Trigonal Sc3InTe6 from first principles

This crystal was modelled from Bi3InTe6 (R3m; itself a constructed crystal) by replacing Bi by Sc.

How was it computed?
VASP relaxed the cell in r2SCAN+D3(BJ), with PBE PAW potentials (Sc_sv, In_d, Te), a 450 eV cutoff, Gaussian smearing of 0.1 eV. That geometry also served for the hybrid HSE06+D3(BJ) (VASP). A copy was also relaxed with rev-vdW-DF2 (VASP).

Computing times, on virtual CPUs of a shared AMD EPYC server
Method | k-points | One run
r2SCAN+D3(BJ) (VASP) | 8×8×8 | 3 min on 8 CPUs
rev-vdW-DF2 (VASP) | 8×8×8 | 2.5 min on 6 CPUs
r2SCAN-L (VASP) | 8×8×8 | 4.7 min on 4 CPUs
HSE06+D3(BJ) (VASP) | 5×5×5 | 73 min on 16 CPUs
One run is the wall time to compute the 10-atom cell from scratch, at fixed geometry with those k-points, plus any analysis of its bands, orbitals and charges, which differs between methods.

Spin-orbit coupling is left out of the properties listed below, though the crystal holds Te.

Where are the atoms?
The crystal is trigonal, R3m (No. 160, hexagonal axes), with a = 4.156 Å, c = 61.038 Å. Its sites are In 3a (0, 0, 0.6027); Te 3a (0, 0, 0.1908), 3a (0, 0, 0.3030), 3a (0, 0, 0.4126), 3a (0, 0, 0.6921), 3a (0, 0, 0.8018), 3a (0, 0, 0.9113); Sc 3a (0, 0, 0.0007), 3a (0, 0, 0.1040), 3a (0, 0, 0.4992).

What does the calculation predict?
Method | Band gap (eV) | Formation energy (eV/atom) | Volume per atom (Å³)
r2SCAN+D3(BJ) | 0.41 | −1.131 | 30.44
HSE06+D3(BJ) | 0.66 | n/a | n/a
rev-vdW-DF2 | 0.03 | −0.943 | 30.19

In r2SCAN+D3(BJ) the gap is indirect; the valence edge is mainly Te p; the conduction edge is mainly Sc d, In s and Te p.